Relaxed structures: Nb3Mn5Co3Al

One point defect at a time was put into Nb3Mn5Co3Al: Mn vacancy (next to 3 Co, 3 Mn and 6 Nb); Nb vacancy (next to 3 Al, 6 Co, 6 Mn and 1 Nb). The perfect cell has 36 atoms. Its lattice was held, and the atoms relaxed.

A neutral Mn vacancy (next to 3 Co, 3 Mn and 6 Nb) in Nb3Mn5Co3Al (P3m1), 36-atom cell, spin-polarized, relaxed in r2SCAN (doubtful):
{"group": "P31m", "cell": {"a": 8.178, "c": 7.716}, "sites": [["Al", "3c", 0, 0.3359, 0.1225], ["Co", "3c", 0, 0.1654, 0.8016], ["Co", "6d", 0.1612, 0.4926, 0.8161], ["Mn", "1a", 0, 0, 0.0615], ["Mn", "2b", "1/3", "2/3", 0.0591], ["Mn", "2b", "1/3", "2/3", 0.5727], ["Mn", "3c", 0, 0.8285, 0.32], ["Mn", "6d", 0.1632, 0.6643, 0.3119], ["Nb", "3c", 0, 0.3318, 0.4898], ["Nb", "3c", 0, 0.6648, 0.0032], ["Nb", "3c", 0, 0.6655, 0.633]]}

A neutral Mn vacancy (next to 3 Co, 3 Mn and 6 Nb) in Nb3Mn5Co3Al (P3m1), 36-atom cell, spin-polarized, relaxed in PBEsol:
{"group": "P31m", "cell": {"a": 8.141, "c": 7.688}, "sites": [["Al", "3c", 0, 0.3322, 0.1184], ["Co", "3c", 0, 0.169, 0.8128], ["Co", "6d", 0.1634, 0.4976, 0.8124], ["Mn", "1a", 0, 0, 0.0587], ["Mn", "2b", "1/3", "2/3", 0.0664], ["Mn", "2b", "1/3", "2/3", 0.5702], ["Mn", "3c", 0, 0.8344, 0.3158], ["Mn", "6d", 0.16, 0.6664, 0.3114], ["Nb", "3c", 0, 0.3352, 0.4908], ["Nb", "3c", 0, 0.666, 0.0044], ["Nb", "3c", 0, 0.6735, 0.6342]]}

A neutral Nb vacancy (next to 3 Al, 6 Co, 6 Mn and 1 Nb) in Nb3Mn5Co3Al (P3m1), 36-atom cell, spin-polarized, relaxed in r2SCAN (doubtful):
{"group": "P31m", "cell": {"a": 8.178, "c": 7.716}, "sites": [["Al", "3c", 0, 0.6682, 0.1186], ["Co", "3c", 0, 0.5032, 0.8185], ["Co", "6d", 0.1606, 0.826, 0.8118], ["Mn", "3c", 0, 0.1625, 0.3193], ["Mn", "3c", 0, 0.3215, 0.06], ["Mn", "3c", 0, 0.3334, 0.5722], ["Mn", "6d", 0.1729, 0.5027, 0.3092], ["Nb", "1a", 0, 0, 0.6566], ["Nb", "2b", "1/3", "2/3", 0.0042], ["Nb", "2b", "1/3", "2/3", 0.6245], ["Nb", "3c", 0, 0.6646, 0.49]]}

A neutral Nb vacancy (next to 3 Al, 6 Co, 6 Mn and 1 Nb) in Nb3Mn5Co3Al (P3m1), 36-atom cell, spin-polarized, relaxed in PBEsol:
{"group": "P31m", "cell": {"a": 8.141, "c": 7.688}, "sites": [["Al", "3c", 0, 0.6855, 0.1132], ["Co", "3c", 0, 0.5023, 0.8151], ["Co", "6d", 0.1639, 0.8284, 0.8127], ["Mn", "3c", 0, 0.1576, 0.3145], ["Mn", "3c", 0, 0.3344, 0.5704], ["Mn", "3c", 0, 0.3361, 0.0655], ["Mn", "6d", 0.1726, 0.5052, 0.3097], ["Nb", "1a", 0, 0, 0.6651], ["Nb", "2b", "1/3", "2/3", 0.0034], ["Nb", "2b", "1/3", "2/3", 0.631], ["Nb", "3c", 0, 0.6684, 0.4904]]}
